Relaxed point defects in Sn3S4 (C2/m)

Each is one defect in a periodic cell, named by the atoms that it adds and removes. Nearby atoms may have rearranged, and its site needn't be the most stable one. Unless it was free, the lattice is the bulk crystal's, which may come from another functional.

One interstitial Li atom (LiS32Sn24, charge +1), relaxed in r2SCAN+rVV10:
57
Lattice="2.3287 7.5315 -5.846 2.3287 -7.5315 -5.846 -12.6977 0 -6.7256" pbc="T T T"
Sn -4.772 -0.006 -16.569
Sn -6.133 -1.881 -13.949
Sn -6.046 1.872 -13.904
S -3.473 -0.006 -13.745
S -7.821 0.013 -13.38
S -7.824 -3.775 -13.318
S -7.787 3.755 -13.348
Sn -10.345 3.766 -12.573
Sn -2.861 -1.89 -12.133
Sn -2.862 1.877 -12.133
S -5.411 -5.648 -11.333
S -5.43 -1.871 -11.336
S -5.413 1.88 -11.302
S -5.411 5.646 -11.328
S -9.803 -5.707 -10.969
S -9.789 5.689 -10.984
S -9.789 -1.923 -10.895
S 2.113 0.013 -10.887
S -9.786 1.899 -10.914
Sn -7.086 -3.76 -10.702
Sn -7.105 0.005 -10.678
Sn -7.108 3.773 -10.719
S -2.256 -3.761 -10.512
S -2.241 -0.006 -10.524
S -2.246 3.759 -10.518
Sn 0.336 1.874 -10.363
Sn 0.425 -1.88 -10.318
Li 3.491 0.668 -8.769
Sn -8.412 -1.906 -8.103
Sn -8.419 1.916 -8.097
S -5.797 -3.773 -7.904
S -5.8 0.001 -7.9
S -5.788 3.772 -7.91
Sn -0.937 -3.759 -7.695
Sn -0.948 -0.007 -7.695
Sn -0.957 3.772 -7.71
S 1.743 -5.63 -7.504
S -10.1 0.001 -7.52
S 1.746 5.608 -7.524
S 1.742 -1.843 -7.433
S 1.758 1.824 -7.449
S -2.641 -5.652 -7.119
S -2.641 -1.885 -7.091
S -2.641 1.882 -7.086
S -2.621 5.661 -7.084
Sn -12.631 -0.021 -6.865
Sn -5.19 -1.888 -6.288
Sn -5.189 1.896 -6.289
Sn 2.315 -3.766 -5.846
Sn 2.259 -0.021 -5.705
S -0.246 -3.777 -5.069
S -0.267 0.004 -5.052
S -0.211 3.757 -5.099
S -4.571 0.001 -4.675
Sn -1.954 -1.906 -4.47
Sn -1.951 1.921 -4.478
Sn -3.279 0.006 -1.903

One interstitial Li atom (LiS32Sn24, charge -1), relaxed in r2SCAN+rVV10:
57
Lattice="2.3287 7.5315 -5.846 2.3287 -7.5315 -5.846 -12.6977 0 -6.7256" pbc="T T T"
Sn -4.843 -0.002 -16.59
Sn -6.104 -1.893 -13.975
Sn -6.04 1.889 -13.938
S -3.506 -0.005 -13.75
S -7.778 0.008 -13.381
S -7.792 3.767 -13.351
S -7.82 -3.774 -13.328
Sn -10.348 3.766 -12.571
Sn -2.862 -1.896 -12.134
Sn -2.863 1.889 -12.134
S -5.418 -1.861 -11.351
S -5.401 -5.662 -11.349
S -5.402 1.866 -11.329
S -5.41 5.667 -11.341
S -9.827 -5.771 -10.915
S -9.728 -1.849 -10.867
S 2.07 0.008 -10.886
S -9.734 1.846 -10.876
S -9.774 5.76 -10.944
Sn -7.043 -3.761 -10.707
Sn -7.172 0.004 -10.705
Sn -7.062 3.772 -10.721
S -2.286 -3.762 -10.476
S -2.206 -0.004 -10.52
S -2.27 3.771 -10.481
Sn 0.392 -1.893 -10.293
Sn 0.331 1.891 -10.326
Li 3.491 0.5 -8.769
Sn -8.405 -1.906 -8.131
Sn -8.414 1.922 -8.127
S -5.774 -3.76 -7.94
S -5.824 -0.001 -7.905
S -5.757 3.77 -7.948
Sn -0.981 -3.76 -7.692
Sn -0.883 -0.003 -7.677
Sn -0.997 3.769 -7.705
S 1.685 5.682 -7.551
S 1.693 -5.68 -7.543
S 1.728 -1.775 -7.474
S -10.088 0.005 -7.529
S 1.784 1.758 -7.503
S -2.651 -5.666 -7.091
S -2.642 -1.865 -7.078
S -2.652 1.869 -7.071
S -2.632 5.67 -7.071
Sn -12.636 -0.006 -6.864
Sn -5.191 -1.888 -6.287
Sn -5.191 1.9 -6.289
Sn 2.318 -3.765 -5.846
Sn 2.264 -0.008 -5.707
S -0.241 -3.765 -5.066
S -0.215 3.76 -5.089
S -0.278 0.006 -5.045
S -4.546 0 -4.669
Sn -1.959 -1.907 -4.44
Sn -1.954 1.927 -4.448
Sn -3.214 0.006 -1.876
